Relaxed crystal structures

BAsO4 (I-4), relaxed in PBEsol:
{"group": "I-4", "cell": {"a": 4.511, "c": 6.799}, "sites": [["As", "2a", 0, 0, 0], ["B", "2c", 0, 0.5, 0.25], ["O", "8g", 0.1591, 0.2765, 0.1328]]}

B3As2PO12 (C2), relaxed in r2SCAN:
{"group": "C2", "cell": {"a": 7.783, "b": 4.573, "c": 10.21, "beta": 90.2}, "sites": [["P", "2a", 0, 0.457, 0], ["As", "4c", 0.7713, 0.7623, 0.3311], ["B", "2b", 0, 0.4537, 0.5], ["B", "4c", 0.7677, 0.7637, 0.8386], ["O", "4c", 0.8578, 0.2626, 0.0543], ["O", "4c", 0.9615, 0.638, 0.3855], ["O", "4c", 0.1947, 0.0981, 0.7287], ["O", "4c", 0.8576, 0.2605, 0.5364], ["O", "4c", 0.9315, 0.6472, 0.8874], ["O", "4c", 0.1929, 0.0609, 0.2066]]}

BAsO4 (P2/c), relaxed in r2SCAN:
{"group": "P2/c", "cell": {"a": 10.301, "b": 4.56, "c": 8.049, "beta": 90.58}, "sites": [["As", "2e", 0, 0.9587, 0.25], ["B", "2f", 0.5, 0.5449, 0.25], ["B", "4g", 0.1675, 0.2533, 0.0198], ["As", "4g", 0.6662, 0.7475, 0.5208], ["O", "4g", 0.2821, 0.0961, 0.9586], ["O", "4g", 0.1279, 0.1571, 0.186], ["O", "4g", 0.0565, 0.2539, 0.9036], ["O", "4g", 0.7976, 0.5631, 0.4577], ["O", "4g", 0.6109, 0.6434, 0.7073], ["O", "4g", 0.54, 0.742, 0.3859]]}

BAsO4 (P-43n), relaxed in r2SCAN:
{"group": "P-43n", "cell": {"a": 7.986}, "sites": [["As", "6c", 0.25, 0.5, 0], ["B", "6d", 0.25, 0, 0.5], ["O", "24i", 0.1506, 0.1293, 0.4148]]}
